Relaxed structures from a DFT study of C on B's site next to interstitial H in BN (F-43m)

They can include metastable forms, forms that only their symmetry keeps from distorting, and reference structures, such as a clean host or a free molecule. Many lattices were held, and may come from another functional. Learned potentials proposed many of the starting structures, and made any amorphous part.

A supercell with the defect (107 B, 1 C, 1 H and 108 N atoms), relaxed in r2SCAN:
217
Lattice="0 10.8294 0 -10.8294 0 0 0 0 10.8294" pbc="T T T"
B -7.227 0.005 0.005
B -5.415 1.806 0.001
B -1.8 1.786 0.008
B -10.824 3.602 0.005
B -7.195 3.634 0.011
B -3.605 3.604 0.001
B -9.024 5.414 0.001
B -5.411 5.418 0.002
B -7.225 7.224 0.001
B -9.043 9.03 0.008
B -8.976 1.854 0.073
H -10.426 0.404 0.402
N -0.959 9.871 0.822
N -6.314 0.908 0.908
N -2.706 0.896 0.896
N -4.507 2.707 0.903
N -0.883 2.695 0.903
N -8.059 2.77 0.919
N -9.922 4.516 0.908
N -6.298 4.531 0.906
N -2.703 4.507 0.901
N -8.122 6.322 0.903
N -4.514 6.315 0.9
N -0.904 6.314 0.899
N -9.933 8.123 0.896
N -6.323 8.126 0.901
N -2.73 8.1 0.893
N -8.134 9.946 0.903
N -4.516 9.925 0.899
N -9.694 1.136 1.137
B -5.415 0.002 1.805
B -1.8 0.009 1.786
B -7.192 1.827 1.827
B -3.607 1.805 1.805
B -9.002 3.637 1.827
B -5.403 3.619 1.81
B -1.795 3.604 1.804
B -10.827 5.414 1.805
B -7.211 5.426 1.81
B -3.606 5.414 1.804
B -9.024 7.222 1.805
B -5.415 7.223 1.804
B -1.808 7.215 1.798
B -10.82 9.03 1.786
B -7.226 9.034 1.804
B -3.614 9.021 1.798
B -8.976 0.074 1.853
B -10.755 1.854 1.854
N -4.507 0.903 2.707
N -0.883 0.903 2.695
N -6.296 2.722 2.721
N -2.701 2.705 2.705
N -8.108 4.534 2.721
N -4.504 4.516 2.71
N -0.899 4.516 2.709
N -9.926 6.322 2.707
N -6.313 6.326 2.71
N -2.706 6.318 2.704
N -8.124 8.128 2.705
N -4.512 8.124 2.704
N -0.903 8.132 2.691
N -9.926 9.946 2.695
N -6.314 9.93 2.709
N -2.697 9.927 2.691
N -8.059 0.919 2.77
N -9.91 2.771 2.77
B -10.824 0.005 3.602
B -7.195 0.011 3.634
B -3.605 0.001 3.604
B -9.002 1.827 3.637
B -5.403 1.81 3.618
B -1.795 1.804 3.603
B -10.818 3.634 3.634
B -7.207 3.622 3.621
B -3.603 3.611 3.61
B -9.019 5.426 3.618
B -5.41 5.42 3.612
B -1.803 5.415 3.607
B -10.828 7.224 3.604
B -7.218 7.227 3.61
B -3.609 7.22 3.606
B -9.025 9.034 3.603
B -5.414 9.027 3.607
B -1.802 9.027 3.601
N -9.921 0.908 4.515
N -6.298 0.906 4.531
N -2.703 0.902 4.507
N -8.108 2.722 4.533
N -4.504 2.71 4.516
N -0.899 2.71 4.515
N -9.923 4.531 4.531
N -6.31 4.52 4.519
N -2.704 4.512 4.511
N -8.119 6.326 4.516
N -4.51 6.319 4.511
N -0.903 6.319 4.507
N -9.928 8.126 4.507
N -6.318 8.125 4.512
N -2.708 8.122 4.503
N -8.12 9.93 4.515
N -4.51 9.927 4.507
N -0.902 9.928 4.507
B -9.023 0.002 5.414
B -5.411 0.002 5.418
B -10.827 1.806 5.414
B -7.211 1.81 5.426
B -3.606 1.804 5.413
B -9.019 3.619 5.426
B -5.41 3.612 5.419
B -1.803 3.607 5.414
B -10.827 5.418 5.418
B -7.217 5.42 5.419
B -3.608 5.413 5.413
B -9.025 7.223 5.413
B -5.416 7.221 5.413
B -1.807 7.216 5.406
B -7.222 9.027 5.414
B -3.613 9.022 5.406
B -0.003 9.023 5.407
B -1.806 10.827 5.407
N -8.122 0.903 6.322
N -4.514 0.901 6.315
N -0.904 0.899 6.314
N -9.926 2.707 6.322
N -6.313 2.71 6.325
N -2.706 2.705 6.317
N -8.119 4.516 6.325
N -4.51 4.511 6.319
N -0.903 4.507 6.319
N -9.929 6.315 6.315
N -6.318 6.319 6.319
N -2.71 6.312 6.312
N -8.125 8.124 6.317
N -4.517 8.12 6.312
N -0.908 8.113 6.304
N -9.93 9.925 6.314
N -6.322 9.927 6.319
N -2.716 9.921 6.304
B -7.225 0.001 7.223
B -9.024 1.805 7.221
B -5.415 1.804 7.223
B -1.808 1.798 7.215
B -10.828 3.604 7.223
B -7.218 3.611 7.226
B -3.609 3.606 7.22
B -9.025 5.414 7.223
B -5.416 5.413 7.22
B -1.807 5.406 7.216
B -7.223 7.22 7.22
B -3.616 7.213 7.213
B -0.005 7.205 7.205
B -9.031 9.021 7.215
B -5.423 9.022 7.216
B -1.819 9.011 7.197
B -3.624 10.824 7.205
B -0.009 10.82 7.209
N -9.933 0.896 8.123
N -6.323 0.901 8.126
N -2.73 0.893 8.099
N -8.124 2.705 8.128
N -4.512 2.705 8.124
N -0.903 2.691 8.132
N -9.928 4.507 8.126
N -6.318 4.512 8.125
N -2.708 4.503 8.122
N -8.125 6.318 8.124
N -4.517 6.312 8.12
N -0.908 6.305 8.113
N -9.937 8.1 8.099
N -6.326 8.122 8.122
N -2.72 8.11 8.109
N -8.138 9.927 8.132
N -4.525 9.921 8.113
N -0.925 9.904 8.09
B -9.043 0.009 9.029
B -10.821 1.786 9.029
B -7.226 1.804 9.034
B -3.614 1.798 9.021
B -9.025 3.604 9.034
B -5.414 3.607 9.026
B -1.802 3.602 9.027
B -7.222 5.415 9.026
B -3.613 5.406 9.022
B -0.003 5.408 9.023
B -9.031 7.215 9.021
B -5.423 7.216 9.022
B -1.819 7.198 9.01
B -7.228 9.027 9.027
B -3.631 9.011 9.01
B -0.028 8.971 8.97
B -5.422 10.827 9.023
B -1.858 10.801 8.97
N -0.959 0.822 9.87
N -8.135 0.903 9.946
N -4.516 0.899 9.925
N -9.926 2.695 9.946
N -6.314 2.71 9.93
N -2.697 2.691 9.927
N -8.12 4.516 9.93
N -4.51 4.507 9.926
N -0.902 4.507 9.927
N -9.93 6.314 9.925
N -6.322 6.319 9.926
N -2.716 6.305 9.921
N -8.138 8.132 9.927
N -4.525 8.113 9.921
N -0.925 8.09 9.904
N -10.007 9.871 9.87
N -6.323 9.928 9.927
N -2.739 9.905 9.904
C -0.218 10.612 10.61
B -1.806 5.408 10.826
B -3.624 7.206 10.823
B -0.009 7.209 10.82
B -5.422 9.023 10.826
B -1.858 8.971 10.801
B -3.62 10.82 10.82

A supercell with the defect (108 B, 1 C and 107 N atoms, charge -1), relaxed in r2SCAN:
216
Lattice="0 10.8294 0 -10.8294 0 0 0 0 10.8294" pbc="T T T"
B -7.219 0 0
B -3.61 0 0
B -9.025 1.805 0
B -1.805 1.805 0
B -7.225 3.61 -0.001
B 0 3.61 0
B -5.415 5.42 -0.001
B -1.805 5.414 0
B -3.609 7.22 0
B 0 7.215 -0.001
B -9.019 9.024 -0.001
B -5.414 9.025 0
N -9.928 0.902 0.903
N -6.316 0.903 0.904
N -2.707 0.902 0.903
N -8.122 2.702 0.907
N -4.512 2.707 0.903
N -0.904 2.706 0.904
N -9.93 4.51 0.906
N -6.316 4.511 0.905
N -2.708 4.511 0.903
N -8.122 6.317 0.903
N -4.507 6.317 0.907
N -0.907 6.317 0.907
N -9.928 8.123 0.905
N -6.314 8.125 0.906
N -2.707 8.123 0.904
N -8.122 9.932 0.907
N -4.511 9.928 0.904
N -0.903 9.927 0.903
B -9.023 0.001 1.805
B -5.415 0 1.805
B -1.804 0 1.804
B -7.22 1.805 1.805
B -3.61 1.805 1.804
B 0 1.805 1.805
B -9.025 3.61 1.805
B -5.416 3.611 1.803
B -1.805 3.61 1.805
B -7.22 5.416 1.802
B -3.609 5.416 1.805
B 0 5.414 1.805
B -9.024 7.219 1.802
B -5.414 7.22 1.805
B -1.805 7.219 1.805
B -10.828 9.024 1.803
B -7.219 9.025 1.805
B -3.61 9.025 1.805
N -8.122 0.902 2.707
N -4.511 0.902 2.707
N -0.903 0.902 2.707
N -9.928 2.706 2.708
N -6.316 2.706 2.707
N -2.707 2.707 2.707
N -8.122 4.511 2.707
N -4.511 4.511 2.707
N -0.904 4.511 2.708
N -9.928 6.317 2.707
N -6.316 6.317 2.707
N -2.707 6.317 2.707
N -8.122 8.123 2.707
N -4.511 8.123 2.708
N -0.904 8.123 2.707
N -9.928 9.928 2.707
N -6.316 9.928 2.708
N -2.707 9.928 2.707
B -7.22 0.001 3.609
B -3.61 0 3.61
B 0 0 3.609
B -9.023 1.805 3.609
B -5.415 1.805 3.609
B -1.804 1.805 3.61
B -10.828 3.611 3.611
B -7.219 3.61 3.609
B -3.61 3.61 3.609
B -9.024 5.416 3.612
B -5.414 5.414 3.609
B -1.805 5.416 3.609
B -7.22 7.219 3.612
B -3.609 7.219 3.609
B 0 7.221 3.609
B -9.025 9.025 3.609
B -5.416 9.024 3.611
B -1.805 9.025 3.609
N -9.928 0.903 4.511
N -6.316 0.902 4.511
N -2.707 0.902 4.511
N -8.122 2.702 4.507
N -4.511 2.706 4.511
N -0.903 2.707 4.512
N -9.928 4.511 4.509
N -6.314 4.51 4.508
N -2.707 4.511 4.511
N -8.122 6.317 4.512
N -4.507 6.317 4.507
N -0.907 6.317 4.507
N -9.93 8.125 4.508
N -6.316 8.123 4.51
N -2.708 8.123 4.511
N -8.122 9.932 4.507
N -4.512 9.927 4.512
N -0.904 9.928 4.511
B -9.025 0 5.414
B -5.416 -0.001 5.415
B -1.805 0 5.414
B -10.828 1.806 5.415
B -7.219 1.805 5.414
B -3.61 1.805 5.414
B -9.019 3.61 5.414
B -5.414 3.61 5.414
B -1.804 3.611 5.415
B -7.219 5.414 5.421
B -3.609 5.414 5.414
B 0 5.42 5.414
B -9.025 7.221 5.421
B -5.415 7.215 5.415
B -1.805 7.221 5.414
B -7.225 9.024 5.415
B -3.611 9.024 5.415
B 0 9.025 5.414
N -8.122 0.902 6.316
N -4.511 0.902 6.316
N -0.904 0.903 6.316
N -9.928 2.705 6.316
N -6.314 2.703 6.314
N -2.707 2.706 6.316
N -8.121 4.497 6.302
N -4.508 4.51 6.314
N -0.905 4.511 6.316
N -9.942 6.318 6.302
N -6.302 6.316 6.302
N -2.707 6.317 6.316
N -8.123 8.137 6.302
N -4.51 8.123 6.316
N -0.906 8.125 6.314
N -9.93 9.931 6.314
N -6.316 9.929 6.316
N -2.708 9.928 6.316
B -3.609 0.001 7.22
B 0 0 7.218
B -9.024 1.807 7.22
B -5.414 1.805 7.218
B -1.805 1.805 7.22
B -7.219 3.616 7.218
B -3.609 3.61 7.219
B 0 3.61 7.224
B -9.017 5.422 7.226
B -5.421 5.414 7.218
B -1.802 5.416 7.22
B -10.823 7.221 7.218
B -7.227 7.212 7.226
B -3.612 7.219 7.22
B -9.025 9.018 7.218
B -5.415 9.024 7.224
B -1.805 9.025 7.218
B -7.22 10.827 7.22
N -9.928 0.902 8.122
N -6.316 0.902 8.122
N -2.707 0.902 8.122
N -8.122 2.707 8.122
N -4.507 2.702 8.122
N -0.907 2.702 8.122
N -9.942 4.497 8.123
N -6.302 4.497 8.121
N -2.707 4.511 8.122
C -8.122 6.317 8.122
N -4.512 6.317 8.122
N -0.903 6.317 8.122
N -9.942 8.137 8.121
N -6.302 8.137 8.123
N -2.707 8.123 8.122
N -8.122 9.927 8.122
N -4.507 9.932 8.122
N -0.907 9.932 8.122
B -5.414 0 9.025
B -1.805 0.001 9.023
B -7.22 1.807 9.023
B -3.609 1.805 9.023
B 0 1.805 9.025
B -9.025 3.616 9.025
B -5.415 3.61 9.019
B -1.805 3.61 9.025
B -10.823 5.414 9.025
B -7.227 5.422 9.017
B -3.612 5.415 9.024
B -9.017 7.212 9.017
B -5.421 7.22 9.025
B -1.802 7.219 9.023
B -7.218 9.018 9.025
B -3.609 9.025 9.025
B 0 9.024 9.019
B -9.024 10.827 9.023
N -8.122 0.902 9.927
N -4.511 0.903 9.928
N -0.904 0.902 9.928
N -9.93 2.703 9.929
N -6.316 2.705 9.928
N -2.708 2.706 9.928
N -8.123 4.497 9.942
N -4.51 4.511 9.928
N -0.906 4.51 9.929
N -9.942 6.316 9.942
N -6.302 6.318 9.942
N -2.707 6.317 9.927
N -8.121 8.137 9.942
N -4.508 8.125 9.929
N -0.905 8.123 9.928
N -9.928 9.929 9.928
N -6.314 9.931 9.929
N -2.707 9.928 9.928
B -10.828 -0.001 10.828
B -5.416 1.806 10.828
B -3.611 3.611 10.828
B -9.025 5.414 10.823
B -7.219 7.221 10.823
B -1.804 9.024 10.828
